Relaxed surfaces of Pr3Mg7In4 (C2/m)

Miller indices refer to the conventional cell with roughly a = 17.6 Å, b = 4.8 Å, c = 10.5 Å, beta = 125.8°. A slab's termination, or an adsorbate's site, needn't be the most stable one. Unless it was free, the lattice is the bulk crystal's, which may come from another functional.

A (112) slab (16 In, 28 Mg and 12 Pr atoms), relaxed in r2SCAN+rVV10:
56
Lattice="9.0667 0 0 3.6356 13.8139 0 0 0 25.7969" pbc="T T F"
Mg 2.155 2.426 7.759
In 1.651 5.171 7.873
Mg 8.999 7.463 8.09
In 6.355 6.481 8.465
Pr 6.863 12.938 8.532
Pr 7.841 3.526 8.704
Mg 6.693 9.406 8.662
Mg 9.64 10.56 8.664
Mg 3.619 11.517 8.672
Pr 3.304 7.924 9.042
Mg 10.29 13.588 8.956
In 0.374 0.565 9.119
In 4.778 1.894 9.054
Mg 4.269 4.689 9.069
Mg 9.861 5.854 10.542
In 9.551 8.649 10.894
In 4.994 10.165 10.92
Pr 2.035 2.729 11.165
Mg 7.738 11.027 11.197
Mg 7.835 1.294 11.489
Mg 5.291 13.058 11.474
Mg 4.725 0.255 11.577
Mg 5.418 3.36 11.645
Pr 6.524 7.171 11.626
In 3.486 5.669 11.826
Pr 11.093 11.663 11.814
In 8.158 4.153 11.996
Mg 3.109 8.484 12.296
Mg 8.818 9.442 13.501
In 3.769 13.773 13.801
Pr 9.901 6.263 13.983
In 8.441 12.257 13.97
Mg 2.874 0.753 14.152
Mg 3.567 3.857 14.22
Pr 5.404 10.755 14.171
Mg 9.524 2.818 14.307
Mg 6.636 4.868 14.323
Pr 6.257 1.383 14.632
Mg 4.189 6.9 14.6
In 6.934 7.762 14.877
In 11.443 9.277 14.903
Mg 11.133 12.072 15.255
In 3.514 2.219 16.743
In 7.917 3.547 16.678
Mg 7.658 13.237 16.728
Mg 1.637 4.338 16.841
Pr 8.623 10.003 16.755
Pr 0.45 0.587 17.093
Mg 8.308 6.41 17.125
Mg 2.287 7.367 17.133
Mg 5.235 8.521 17.135
Pr 5.065 4.989 17.265
In 5.572 11.446 17.332
Mg 2.928 10.464 17.707
In 10.276 12.756 17.924
Mg 6.137 1.687 18.037

A (20-1) slab (8 In, 14 Mg and 6 Pr atoms), relaxed in r2SCAN+rVV10 with the first 11 atoms held:
28
Lattice="4.7442 0 0 2.3721 8.9247 0 0 0 30.8428" pbc="T T F"
Mg 2.372 5.925 12.69
In 2.372 8.863 13.355
Pr 2.372 2.365 13.664
In 4.744 4.792 13.973
Mg 4.744 7.73 14.638
Mg 4.744 0.279 16.205
Pr 2.372 5.691 16.241
Mg 4.744 3.276 16.366
In 2.372 1.929 17.107
Mg 4.744 8.01 17.877
In 4.744 5.167 18.646
Mg 2.373 0.842 7.795
Mg 4.743 6.66 7.926
Pr 4.745 3.164 7.989
In 2.373 8.483 8.608
Mg 2.372 5.63 9.484
In 2.373 2.767 10.165
Mg 4.745 1.456 11.002
Mg 4.745 4.47 11.126
Pr 4.745 7.975 11.084
Mg 2.372 3.834 19.425
Pr 4.744 1.433 19.493
Mg 2.373 6.839 19.578
Mg 4.745 8.28 21.26
In 2.373 2.366 21.869
Pr 4.744 4.679 22.027
In 2.373 6.971 22.468
Mg 4.744 0.965 22.833

A (001) slab (16 In, 28 Mg and 12 Pr atoms), relaxed in r2SCAN+rVV10:
56
Lattice="9.0667 0 0 2.4824 9.1579 0 0 0 32.7451" pbc="T T F"
Mg 6.007 0.832 7.991
Mg 11.525 9.13 8.47
Mg 10.18 4.644 8.751
Mg 7.906 2.645 9.427
Mg 9.228 7.458 9.473
In 1.676 1.977 9.607
Pr 4.5 3.636 9.667
In 2.954 6.599 9.726
Pr 5.798 8.316 9.71
In 7.329 5.386 10.271
In 5.953 0.844 10.941
Mg 4.806 6.061 11.897
Mg 3.209 1.591 11.991
Pr 11.536 9.132 12.037
Pr 1.3 4.604 12.096
Mg 6.982 3.219 12.198
Mg 8.125 7.435 12.223
In 4.34 3.734 13.426
In 5.571 8.321 13.414
In 8.79 2.531 14.274
In 9.993 7.124 14.348
Pr 5.816 0.882 14.491
Pr 7.039 5.464 14.678
Mg 3.664 6.387 14.706
Mg 2.46 1.786 14.856
Mg 9.03 0.032 15.774
Mg 1.235 4.557 15.758
Mg 4.319 3.78 16.38
Mg 5.522 8.299 16.366
Mg 7.396 2.889 16.971
Mg 8.607 7.521 16.987
Mg 4.899 1.135 17.889
Mg 6.178 5.692 18.039
Pr 2.802 6.615 18.067
Pr 1.543 2.038 18.255
In 8.916 4.955 18.397
In 7.636 0.39 18.471
In 4.27 3.757 19.331
In 5.501 8.345 19.319
Mg 1.717 4.644 20.522
Mg 2.86 8.859 20.547
Pr 8.542 7.474 20.649
Pr 7.373 2.946 20.708
Mg 4.15 1.329 20.754
Mg 5.035 6.017 20.849
In 1.406 2.076 21.805
In 2.513 6.692 22.474
Pr 4.043 3.762 23.035
In 6.887 5.479 23.02
In 5.683 0.943 23.138
Pr 5.342 8.442 23.078
Mg 8.52 0.275 23.318
Mg 9.681 4.621 23.272
Mg 8.728 7.435 23.994
Mg 7.383 2.948 24.275
Mg 1.352 2.088 24.754

A (100) slab (8 In, 14 Mg and 6 Pr atoms), relaxed in r2SCAN+rVV10:
28
Lattice="4.7442 0 0 0 10.6777 0 0 0 28.2709" pbc="T T F"
Pr 0 0.018 7.95
Mg 0 6.994 8.153
In 2.372 8.586 8.571
Mg 2.372 2.545 8.826
In 0 4.203 8.827
Mg 2.372 0.025 10.649
Mg 0 2.037 10.638
Pr 2.372 5.634 10.595
Mg 0 8.698 10.636
In 2.372 2.507 12.361
In 0 6.75 12.725
Mg 2.372 8.437 12.847
Mg 0 3.93 12.953
Pr 0 0.232 13.446
Pr 2.372 5.539 14.825
Mg 2.372 1.84 15.318
Mg 0 8.011 15.424
In 2.372 9.698 15.546
In 0 3.263 15.91
Mg 2.372 3.733 17.633
Mg 0 5.745 17.622
Mg 2.372 7.75 17.635
Pr 0 0.136 17.676
In 2.372 1.568 19.444
Mg 0 3.226 19.445
In 0 7.862 19.7
Mg 2.372 9.454 20.118
Pr 2.372 5.752 20.321

A (201) slab (24 In, 42 Mg and 18 Pr atoms), relaxed in r2SCAN+rVV10:
84
Lattice="9.4884 0 0 2.3721 17.3647 0 0 0 28.5506" pbc="T T F"
Pr 0.002 0.019 8.244
In 2.369 13.953 8.309
Pr 4.721 11.558 8.476
Pr 9.512 11.554 8.48
In 7.118 13.644 8.676
Mg 4.732 7.864 8.971
Mg 9.503 7.862 8.974
Mg 4.786 15.103 9.136
Mg 9.445 15.114 9.133
Mg 2.321 3.007 9.341
In 7.115 9.408 9.336
Mg 7.169 3.049 9.363
In 2.375 9.454 9.424
Mg 9.51 4.786 10.025
Mg 4.726 4.752 10.112
In 2.393 0.327 10.322
In 7.096 0.343 10.314
Mg 2.383 6.714 10.623
Mg 7.108 6.66 10.567
Mg 2.374 12.045 10.699
Mg 7.115 11.712 10.961
Mg 4.745 1.799 11.146
Mg 9.488 1.796 11.195
In 4.79 13.228 11.584
In 9.444 13.229 11.582
Pr 2.371 15.639 11.644
Pr 7.117 15.684 11.609
Pr 4.679 9.623 12.024
Pr 9.554 9.628 12.016
In 4.745 6.284 12.546
In 9.488 6.273 12.481
Pr 2.392 3.838 12.709
Pr 7.097 3.851 12.732
Mg 2.381 0.352 13.319
Mg 7.108 0.359 13.314
Mg 2.373 12.779 13.548
Mg 2.357 7.31 13.621
Mg 7.132 7.358 13.559
Mg 7.115 12.898 13.611
In 4.742 1.828 14.236
In 9.491 1.869 14.159
In 7.118 10.088 14.314
Mg 4.717 14.64 14.276
Mg 9.516 14.641 14.275
In 2.37 10.047 14.392
Mg 9.503 4.607 14.93
Mg 7.117 16.383 14.939
Mg 4.729 4.558 14.992
Mg 2.371 16.501 15.002
Mg 4.752 11.557 15.236
Mg 9.479 11.564 15.232
Pr 4.763 8.065 15.818
Pr 9.468 8.078 15.842
In 7.116 5.632 16.005
In 2.372 5.643 16.069
Pr 2.306 2.288 16.534
Pr 7.181 2.293 16.526
Pr 2.373 13.641 16.906
Pr 7.115 13.596 16.941
In 4.789 16.051 16.969
In 9.443 16.052 16.966
Mg 2.372 10.12 17.355
Mg 7.116 10.117 17.405
Mg 4.746 0.204 17.59
Mg 9.478 5.202 17.928
Mg 2.37 17.235 17.851
Mg 4.753 5.256 17.984
In 4.764 11.573 18.236
In 9.468 11.589 18.228
Mg 7.134 7.164 18.439
Mg 2.35 7.13 18.525
In 9.485 2.462 19.126
In 4.746 2.508 19.215
Mg 4.691 8.867 19.187
Mg 9.539 8.909 19.209
Mg 4.788 14.167 19.418
Mg 9.446 14.177 19.415
Mg 2.358 4.054 19.577
Mg 7.129 4.052 19.58
In 7.115 15.637 19.875
Pr 2.348 0.362 20.07
Pr 7.14 0.358 20.075
In 2.375 15.328 20.242
Pr 2.37 11.897 20.307
